Relaxed structures: C2/m Al2O3(100) on Cmce Bi2TeO6(110)

3 cells of Al2O3(100) on 1 of Bi2TeO6(110), with [001] along [001]; the film is strained by −0.4% and −4.2% in the plane and +2.7% along its normal. The learned potential PET-MAD placed the film on the substrate, for up to three pairs of terminations. DFT then relaxed up to 6 Å on each side of the interface, with the rest of the substrate held and the rest of the film rigid, and the same atoms of each slab alone.

The interface (48 Al, 16 Bi, 120 O and 8 Te atoms), relaxed in r2SCAN+rVV10:
192
Lattice="5.3732 0 0 0 8.6704 0 0 0 57.6" pbc="T T F"
O 2.069 2.258 6.938
Bi 0.202 5.498 7.934
O 2.377 4.639 8.281
O 1.411 7.132 8.414
O 4.197 7.064 8.506
Te 2.682 2.768 8.555
O 4.456 3.376 9.174
Bi 5.365 0.052 9.268
O 3.104 1.069 9.263
Bi 2.726 6.433 10.024
O 1.537 2.81 10.109
O 0.316 5.338 10.22
Te 5.364 3.627 10.982
O 1.328 8.023 10.972
O 4.079 8.047 10.993
O 4.959 1.91 11.566
Bi 2.761 0.972 11.792
O 3.84 4.432 11.901
O 1.137 3.815 12.51
Bi 0.07 7.273 12.688
O 2.293 6.258 12.981
O 1.343 0.172 13.55
O 4.03 0.208 13.538
Te 2.687 4.525 13.544
O 3.08 2.793 14.107
Bi 5.321 1.828 14.421
O 4.03 5.36 14.682
O 1.343 4.52 14.955
Bi 2.635 8.051 15.217
O 0.393 7.087 15.53
O 1.343 1.001 16.099
O 4.03 1.037 16.088
Te 0 5.354 16.094
O 4.98 3.622 16.657
Bi 2.739 2.657 16.97
O 4.03 6.189 17.232
O 1.343 5.349 17.505
Bi 0.052 0.21 17.766
O 2.293 7.916 18.08
O 1.343 1.83 18.649
O 4.03 1.866 18.637
Te 2.687 6.183 18.643
O 3.08 4.451 19.206
Bi 5.321 3.486 19.52
O 4.03 7.018 19.781
O 1.343 6.178 20.055
Bi 2.635 1.039 20.316
O 0.393 0.074 20.629
O 1.343 2.659 21.199
O 4.03 2.695 21.187
Te 0 7.012 21.193
O 4.98 5.28 21.756
Bi 2.747 4.27 22.079
O 1.45 6.918 22.545
O 4.17 7.835 22.507
Bi 0.11 1.907 22.914
O 2.261 0.867 22.997
Te 2.632 7.874 23.706
O 1.379 3.529 23.754
O 4.028 3.537 23.851
O 3.093 6.243 24.48
Bi 0.006 5.12 24.689
O 3.735 0.182 25.032
O 1.153 7.757 25.103
O 0.708 1.624 25.275
Bi 2.745 2.926 25.645
Te 5.271 0.205 26.14
O 1.425 4.505 26.284
O 4.072 4.611 26.427
Bi 2.664 6.144 26.887
O 4.954 7.282 27.088
O 4.527 1.429 27.287
O 0.759 0.04 29.028
O 0.729 5.779 29.044
O 3.606 5.777 29.038
Al 4.819 1.479 29.131
O 0.691 2.931 29.056
O 3.611 2.971 29.101
Al 4.923 7.286 29.15
Al 4.878 4.317 29.248
O 3.65 8.623 29.18
Al 2.14 2.91 30.03
Al 2.172 0.023 30.066
Al 2.15 5.788 30.104
O 2.136 1.476 31.048
O 4.881 1.472 31.051
O 2.131 4.343 31.065
O 4.87 4.373 31.091
O 2.133 7.238 31.063
O 4.899 7.22 31.054
Al 4.858 0.018 32.025
Al 4.856 2.902 32.056
Al 4.86 5.81 32.086
O 3.389 0.018 32.947
Al 2.242 1.465 32.934
O 3.388 2.908 32.971
Al 2.243 4.348 32.952
O 3.38 5.802 32.971
Al 2.24 7.25 32.95
O 0.908 0.017 33.094
O 0.911 2.909 33.104
O 0.916 5.799 33.115
O 2.05 1.467 34.885
O 2.05 4.357 34.885
O 2.05 7.247 34.885
O 4.958 1.459 35.042
O 4.958 4.349 35.042
O 4.958 7.239 35.042
Al 0.726 0.015 35.053
Al 0.726 2.905 35.053
Al 0.726 5.795 35.053
Al 3.479 1.454 35.931
Al 3.479 4.344 35.931
Al 3.479 7.235 35.931
O 0.866 0.023 36.933
O 3.444 0.01 36.922
O 0.866 2.913 36.933
O 3.444 2.9 36.922
O 0.866 5.803 36.933
O 3.444 5.79 36.922
Al 0.833 1.469 37.924
Al 0.833 4.359 37.924
Al 0.833 7.249 37.924
Al 3.586 0.017 38.802
O 4.726 1.463 38.81
Al 3.586 2.907 38.802
O 4.726 4.353 38.81
Al 3.586 5.797 38.802
O 4.726 7.243 38.81
O 2.26 1.458 38.97
O 2.26 4.348 38.97
O 2.26 7.239 38.97
O 3.416 0.022 40.74
O 3.416 2.912 40.74
O 3.416 5.802 40.74
O 0.95 0.014 40.897
Al 2.091 1.46 40.908
O 0.95 2.904 40.897
Al 2.091 4.35 40.908
O 0.95 5.794 40.897
Al 2.091 7.24 40.908
Al 4.844 0.009 41.787
Al 4.844 2.899 41.787
Al 4.844 5.79 41.787
O 2.231 1.468 42.788
O 4.809 1.455 42.777
O 4.809 4.345 42.777
O 2.231 4.358 42.788
O 2.231 7.248 42.788
O 4.809 7.235 42.777
Al 2.198 0.024 43.779
Al 2.198 2.914 43.779
Al 2.198 5.804 43.779
O 0.717 0.018 44.666
Al 4.951 1.462 44.658
O 0.717 2.908 44.666
Al 4.951 4.352 44.658
O 0.717 5.798 44.666
Al 4.951 7.242 44.658
O 3.626 0.013 44.825
O 3.626 2.904 44.825
O 3.626 5.794 44.825
O 4.764 1.465 46.589
O 4.764 4.355 46.589
O 4.764 7.245 46.589
O 2.312 1.463 46.719
O 2.312 4.353 46.719
O 2.312 7.243 46.719
Al 3.448 0.018 46.78
Al 3.448 2.908 46.78
Al 3.448 5.798 46.78
Al 0.832 1.462 47.594
Al 0.832 4.352 47.594
Al 0.832 7.242 47.594
O 0.803 0.017 48.568
O 0.803 2.907 48.568
O 0.803 5.797 48.568
O 3.541 0.014 48.686
O 3.541 2.905 48.686
O 3.541 5.795 48.686
Al 3.523 1.46 49.712
Al 3.523 4.35 49.712
Al 3.523 7.24 49.712
Al 0.827 0.015 50.395
Al 0.827 2.905 50.395
Al 0.827 5.796 50.395
O 2.021 1.46 50.621
O 5.012 1.46 50.644
O 2.021 4.35 50.621
O 5.012 4.35 50.644
O 2.021 7.24 50.621
O 5.012 7.24 50.644

The strained slab of C2/m Al2O3(100) alone (48 Al and 72 O atoms), relaxed in r2SCAN+rVV10:
120
Lattice="5.3732 0 0 0 8.6704 0 0 0 35.84" pbc="T T F"
O 0.686 0.022 7.125
O 3.671 0.022 7.149
O 0.686 2.912 7.125
O 3.671 2.913 7.149
O 0.686 5.803 7.125
O 3.671 5.803 7.149
Al 4.868 1.467 7.37
Al 4.868 4.357 7.37
Al 4.868 7.248 7.37
Al 2.172 0.022 8.059
Al 2.172 2.912 8.059
Al 2.172 5.803 8.059
O 2.152 1.467 9.081
O 2.152 4.357 9.081
O 2.152 7.247 9.081
O 4.889 1.467 9.198
O 4.889 4.357 9.198
O 4.889 7.247 9.198
Al 4.861 0.022 10.17
Al 4.861 2.912 10.17
Al 4.861 5.803 10.17
O 3.38 0.022 11.04
Al 2.245 1.467 10.992
O 3.38 2.913 11.04
Al 2.245 4.357 10.992
O 3.38 5.803 11.04
Al 2.245 7.248 10.992
O 0.928 0.021 11.176
O 0.928 2.912 11.176
O 0.928 5.802 11.176
O 2.065 1.47 12.95
O 2.065 4.36 12.95
O 2.065 7.25 12.95
Al 0.74 0.018 13.118
O 4.972 1.462 13.107
Al 0.74 2.908 13.118
O 4.972 4.352 13.107
Al 0.74 5.798 13.118
O 4.972 7.242 13.107
Al 3.493 1.457 13.997
Al 3.493 4.348 13.997
Al 3.493 7.238 13.997
O 0.88 0.026 14.999
O 3.459 0.013 14.987
O 0.88 2.916 14.999
O 3.459 2.903 14.987
O 0.88 5.806 14.999
O 3.459 5.793 14.987
Al 0.848 1.472 15.989
Al 0.848 4.362 15.989
Al 0.848 7.252 15.989
Al 3.6 0.02 16.868
O 4.74 1.466 16.876
Al 3.6 2.91 16.868
O 4.74 4.356 16.876
Al 3.6 5.801 16.868
O 4.74 7.246 16.876
O 2.275 1.462 17.035
O 2.275 4.352 17.035
O 2.275 7.242 17.035
O 3.43 0.025 18.806
O 3.43 2.915 18.806
O 3.43 5.805 18.806
O 0.964 0.017 18.962
Al 2.105 1.463 18.973
O 0.964 2.907 18.962
Al 2.105 4.353 18.973
O 0.964 5.797 18.962
Al 2.105 7.243 18.973
Al 4.858 0.012 19.852
Al 4.858 2.902 19.852
Al 4.858 5.793 19.852
O 4.824 1.458 20.842
O 4.824 4.348 20.842
O 4.824 7.238 20.842
O 2.245 1.471 20.854
O 2.245 4.361 20.854
O 2.245 7.251 20.854
Al 2.213 0.027 21.844
Al 2.213 2.917 21.844
Al 2.213 5.807 21.844
O 0.732 0.021 22.731
Al 4.965 1.465 22.723
O 0.732 2.911 22.731
Al 4.965 4.355 22.723
O 0.732 5.801 22.731
Al 4.965 7.245 22.723
O 3.64 0.016 22.891
O 3.64 2.907 22.891
O 3.64 5.797 22.891
O 4.779 1.468 24.654
O 4.779 4.358 24.654
O 4.779 7.248 24.654
Al 3.462 0.021 24.846
O 2.327 1.466 24.785
Al 3.462 2.911 24.846
O 2.327 4.356 24.785
Al 3.462 5.801 24.846
O 2.327 7.246 24.785
Al 0.846 1.465 25.659
Al 0.846 4.355 25.659
Al 0.846 7.246 25.659
O 0.817 0.02 26.633
O 0.817 2.91 26.633
O 0.817 5.8 26.633
O 3.555 0.017 26.751
O 3.555 2.908 26.751
O 3.555 5.798 26.751
Al 3.537 1.463 27.777
Al 3.537 4.353 27.777
Al 3.537 7.243 27.777
Al 0.842 0.018 28.461
Al 0.842 2.909 28.461
Al 0.842 5.799 28.461
O 2.035 1.463 28.686
O 5.027 1.463 28.71
O 2.035 4.353 28.686
O 5.027 4.353 28.71
O 2.035 7.243 28.686
O 5.027 7.243 28.71

The interface (48 Al, 16 Bi, 120 O and 8 Te atoms), relaxed in r2SCAN+rVV10:
192
Lattice="5.3732 0 0 0 8.6704 0 0 0 57.6" pbc="T T F"
O 3.793 2.498 6.999
O 2.167 4.553 7.846
Bi 0.046 5.441 7.81
O 1.271 7.091 8.244
Te 2.697 2.815 8.413
O 4.05 7.051 8.35
Bi 5.258 0.024 9.095
O 2.835 1.089 9.16
O 0.895 2.756 9.366
O 3.68 3.693 9.789
Bi 2.614 6.435 9.88
O 0.282 5.318 10.032
O 1.255 8.027 10.807
O 3.987 8.032 10.845
Te 5.331 3.627 10.866
O 4.993 1.924 11.545
Bi 2.712 0.974 11.669
O 1.556 3.71 11.988
O 4.268 4.586 12.156
Bi 0.028 7.266 12.545
O 2.293 6.258 12.839
O 1.343 0.172 13.408
O 4.03 0.208 13.396
Te 2.687 4.525 13.402
O 3.08 2.793 13.966
Bi 5.321 1.828 14.279
O 4.03 5.36 14.541
O 1.343 4.52 14.814
Bi 2.635 8.051 15.075
O 0.393 7.087 15.389
O 4.03 1.037 15.946
O 1.343 1.001 15.958
Te 0 5.354 15.952
O 4.98 3.622 16.515
Bi 2.739 2.657 16.829
O 4.03 6.189 17.09
O 1.343 5.349 17.363
Bi 0.052 0.21 17.625
O 2.293 7.916 17.938
O 1.343 1.83 18.507
O 4.03 1.866 18.496
Te 2.687 6.183 18.502
O 3.08 4.451 19.065
Bi 5.321 3.486 19.378
O 4.03 7.018 19.64
O 1.343 6.178 19.913
Bi 2.635 1.039 20.174
O 0.393 0.074 20.488
O 4.03 2.695 21.045
O 1.343 2.659 21.057
Te 0 7.012 21.051
O 4.98 5.28 21.614
Bi 2.714 4.27 21.957
O 1.565 7.06 22.251
O 4.256 7.81 22.489
Bi 0.002 1.808 22.735
O 2.466 0.874 23.251
O 3.962 3.437 23.616
Te 2.665 7.745 23.648
O 1.302 3.409 23.66
O 2.907 5.979 24.19
Bi 0.013 4.977 24.596
O 1.032 7.765 24.76
O 5.038 1.475 24.98
Bi 2.698 2.716 25.355
O 3.562 8.085 25.487
Te 5.324 8.637 26.044
O 4.056 4.258 26.182
O 1.426 4.373 26.18
Bi 2.784 5.856 26.87
O 0.127 7.034 27.053
O 0.656 1.151 27.238
O 4.521 2.647 29.041
O 1.595 2.683 29.042
O 1.595 5.482 28.951
O 4.451 5.484 28.998
Al 0.398 1.185 29.097
Al 0.293 7.011 29.065
O 1.58 8.334 29.097
O 4.47 8.438 29.059
Al 0.34 4.024 29.226
Al 3.056 2.621 29.988
Al 3.029 8.408 30.033
Al 3.024 5.503 30.064
O 0.384 1.189 31.013
O 3.013 1.193 31.012
O 3.014 4.057 31.022
O 0.349 6.928 30.996
O 3.006 6.948 31.025
O 0.376 4.091 31.055
Al 0.362 2.616 32.019
Al 0.347 5.531 32.046
Al 0.36 8.397 31.973
Al 3.12 1.181 32.892
O 4.266 2.626 32.929
Al 3.116 4.063 32.912
O 4.249 5.515 32.942
Al 3.114 6.966 32.91
O 4.267 8.404 32.904
O 1.782 8.4 33.047
O 1.788 2.626 33.065
O 1.784 5.517 33.068
O 2.922 1.187 34.842
O 2.922 4.077 34.842
O 2.922 6.968 34.842
O 0.456 1.179 34.998
Al 1.597 2.625 35.009
O 0.456 4.069 34.998
Al 1.597 5.515 35.009
O 0.456 6.959 34.998
Al 1.597 8.405 35.009
Al 4.35 1.175 35.888
Al 4.35 4.065 35.888
Al 4.35 6.955 35.888
O 1.737 2.634 36.89
O 4.316 2.62 36.878
O 1.737 5.524 36.89
O 4.316 5.51 36.878
O 1.737 8.414 36.89
O 4.316 8.401 36.878
Al 1.705 1.189 37.88
Al 1.705 4.079 37.88
Al 1.705 6.969 37.88
O 0.224 1.183 38.767
Al 4.457 2.628 38.759
O 0.224 4.073 38.767
Al 4.457 5.518 38.759
O 0.224 6.963 38.767
Al 4.457 8.408 38.759
O 3.132 1.179 38.927
O 3.132 4.069 38.927
O 3.132 6.959 38.927
O 4.287 2.632 40.697
O 4.287 5.522 40.697
O 4.287 8.413 40.697
Al 2.962 1.18 40.864
O 1.821 2.624 40.853
Al 2.962 4.07 40.864
O 1.821 5.514 40.853
Al 2.962 6.96 40.864
O 1.821 8.405 40.853
Al 0.342 2.62 41.743
Al 0.342 5.51 41.743
Al 0.342 8.4 41.743
O 0.308 1.175 42.734
O 3.102 1.188 42.745
O 0.308 4.065 42.734
O 3.102 4.079 42.745
O 0.308 6.955 42.734
O 3.102 6.969 42.745
Al 3.07 2.634 43.735
Al 3.07 5.524 43.735
Al 3.07 8.414 43.735
Al 0.449 1.183 44.614
O 1.589 2.628 44.622
Al 0.449 4.073 44.614
O 1.589 5.518 44.622
Al 0.449 6.963 44.614
O 1.589 8.409 44.622
O 4.497 2.624 44.782
O 4.497 5.514 44.782
O 4.497 8.404 44.782
O 0.263 1.185 46.545
O 0.263 4.075 46.545
O 0.263 6.965 46.545
O 3.184 1.183 46.676
Al 4.319 2.629 46.737
O 3.184 4.074 46.676
Al 4.319 5.519 46.737
O 3.184 6.964 46.676
Al 4.319 8.409 46.737
Al 1.703 1.183 47.551
Al 1.703 4.073 47.551
Al 1.703 6.963 47.551
O 1.675 2.628 48.524
O 1.675 5.518 48.524
O 1.675 8.408 48.524
O 4.412 2.625 48.642
O 4.412 5.515 48.642
O 4.412 8.405 48.642
Al 4.394 1.18 49.668
Al 4.394 4.07 49.668
Al 4.394 6.96 49.668
Al 1.699 2.626 50.352
Al 1.699 5.516 50.352
Al 1.699 8.406 50.352
O 0.511 1.18 50.601
O 2.892 1.18 50.577
O 0.511 4.07 50.601
O 2.892 4.07 50.577
O 0.511 6.96 50.601
O 2.892 6.96 50.577

The interface (48 Al, 16 Bi, 120 O and 8 Te atoms), relaxed in r2SCAN+rVV10:
192
Lattice="5.3732 0 0 0 8.6704 0 0 0 57.6" pbc="T T F"
Bi 2.914 0.173 6.612
O 1.571 2.094 6.869
O 2.406 4.865 7.312
O 3.819 1.693 7.941
O 4.244 7.696 7.873
O 1.657 7.854 7.925
Te 2.621 3.209 8.029
Bi 0.133 0.385 9.091
O 4.121 4.002 9.107
Bi 2.858 6.626 9.328
O 1.512 2.92 9.536
O 0.572 5.553 10.236
Te 0.01 3.819 10.628
O 4.089 8.128 10.558
O 1.45 8.027 10.652
O 4.94 2.044 11.052
Bi 2.771 0.984 11.649
O 4.006 4.577 11.769
O 1.297 3.638 12.121
Bi 0.18 7.133 12.216
O 2.293 6.258 12.664
O 1.343 0.172 13.233
O 4.03 0.208 13.221
Te 2.687 4.525 13.227
O 3.08 2.793 13.79
Bi 5.321 1.828 14.104
O 4.03 5.36 14.365
O 1.343 4.52 14.638
Bi 2.635 8.051 14.9
O 0.393 7.087 15.213
O 1.343 1.001 15.782
O 4.03 1.037 15.771
Te 0 5.354 15.777
O 4.98 3.622 16.34
Bi 2.739 2.657 16.653
O 4.03 6.189 16.915
O 1.343 5.349 17.188
Bi 0.052 0.21 17.449
O 2.293 7.916 17.763
O 1.343 1.83 18.332
O 4.03 1.866 18.32
Te 2.687 6.183 18.326
O 3.08 4.451 18.89
Bi 5.321 3.486 19.203
O 4.03 7.018 19.464
O 1.343 6.178 19.738
Bi 2.635 1.039 19.999
O 0.393 0.074 20.312
O 1.343 2.659 20.882
O 4.03 2.695 20.87
Te 0 7.012 20.876
O 4.98 5.28 21.439
Bi 2.817 4.386 21.825
O 4.021 7.886 22.019
O 1.333 6.997 22.305
Bi 0.102 1.87 22.462
O 2.295 0.846 23.019
O 4.095 3.523 23.41
O 1.394 3.399 23.465
Te 2.684 7.745 23.482
O 3.195 6.009 23.868
Bi 0.169 5.083 24.595
O 4.108 8.623 24.645
Bi 2.881 2.574 24.934
O 1.371 7.621 24.952
O 4.498 3.762 26.045
O 1.774 4.173 25.957
O 0.815 1.263 26.082
Te 5.234 8.3 26.127
O 5.054 6.531 26.571
Bi 0.609 3.126 27.348
O 4.06 0.356 27.403
Al 3.798 0.243 29.283
O 2.523 1.758 29.362
O 2.543 4.587 29.409
O 4.961 4.571 29.426
O 4.998 7.446 29.448
O 2.562 7.462 29.356
O 4.967 1.783 29.492
Al 3.763 6.067 29.609
Al 3.705 3.151 29.737
Al 1.114 7.489 30.345
Al 1.095 1.702 30.412
Al 1.079 4.616 30.401
O 1.121 0.251 31.378
O 3.741 0.279 31.376
O 1.114 3.166 31.395
O 1.117 6.056 31.386
O 3.731 3.169 31.52
O 3.745 6.028 31.45
Al 3.773 1.671 32.422
Al 3.772 7.521 32.373
Al 3.77 4.621 32.483
Al 1.017 0.26 33.28
O 5.252 1.706 33.31
Al 1.015 3.155 33.296
O 5.259 4.61 33.334
Al 1.015 6.063 33.287
O 5.236 7.497 33.303
O 2.345 7.495 33.444
O 2.338 1.706 33.457
O 2.33 4.609 33.475
O 1.203 0.272 35.235
O 1.203 3.162 35.235
O 1.203 6.052 35.235
O 3.669 0.264 35.392
Al 2.527 1.71 35.403
O 3.669 3.154 35.392
Al 2.527 4.6 35.403
O 3.669 6.044 35.392
Al 2.527 7.49 35.403
Al 5.148 0.259 36.281
Al 5.148 3.149 36.281
Al 5.148 6.039 36.281
O 2.388 1.718 37.283
O 5.182 1.705 37.272
O 2.388 4.608 37.283
O 5.182 4.595 37.272
O 2.388 7.498 37.283
O 5.182 7.485 37.272
Al 2.42 0.273 38.274
Al 2.42 3.163 38.274
Al 2.42 6.054 38.274
O 3.901 0.268 39.16
Al 5.041 1.712 39.152
O 3.901 3.158 39.16
Al 5.041 4.602 39.152
O 3.901 6.048 39.16
Al 5.041 7.492 39.152
O 0.993 0.263 39.32
O 0.993 3.153 39.32
O 0.993 6.043 39.32
O 5.211 1.717 41.09
O 5.211 4.607 41.09
O 5.211 7.497 41.09
O 2.304 1.709 41.247
O 2.304 4.599 41.247
O 2.304 7.489 41.247
Al 1.162 0.264 41.258
Al 1.162 3.154 41.258
Al 1.162 6.045 41.258
Al 3.783 1.704 42.137
Al 3.783 4.594 42.137
Al 3.783 7.484 42.137
O 1.022 0.273 43.138
O 3.817 0.26 43.127
O 3.817 3.15 43.127
O 1.022 3.163 43.138
O 3.817 6.04 43.127
O 1.022 6.053 43.138
Al 1.055 1.718 44.129
Al 1.055 4.609 44.129
Al 1.055 7.499 44.129
Al 3.676 0.267 45.008
O 2.536 1.713 45.016
Al 3.676 3.157 45.008
O 2.536 4.603 45.016
Al 3.676 6.047 45.008
O 2.536 7.493 45.016
O 5.001 1.708 45.175
O 5.001 4.598 45.175
O 5.001 7.489 45.175
O 3.862 0.27 46.939
O 3.862 3.16 46.939
O 3.862 6.05 46.939
O 0.941 0.268 47.069
Al 5.178 1.713 47.13
O 0.941 3.158 47.069
Al 5.178 4.603 47.13
O 0.941 6.048 47.069
Al 5.178 7.493 47.13
Al 2.422 0.267 47.944
Al 2.422 3.157 47.944
Al 2.422 6.047 47.944
O 2.45 1.712 48.917
O 2.45 4.602 48.917
O 2.45 7.492 48.917
O 5.085 1.709 49.036
O 5.085 4.599 49.036
O 5.085 7.489 49.036
Al 5.104 0.264 50.062
Al 5.104 3.154 50.062
Al 5.104 6.045 50.062
Al 2.426 1.71 50.745
Al 2.426 4.6 50.745
Al 2.426 7.49 50.745
O 1.232 0.264 50.971
O 3.614 0.264 50.994
O 1.232 3.154 50.971
O 3.614 3.154 50.994
O 1.232 6.044 50.971
O 3.614 6.045 50.994
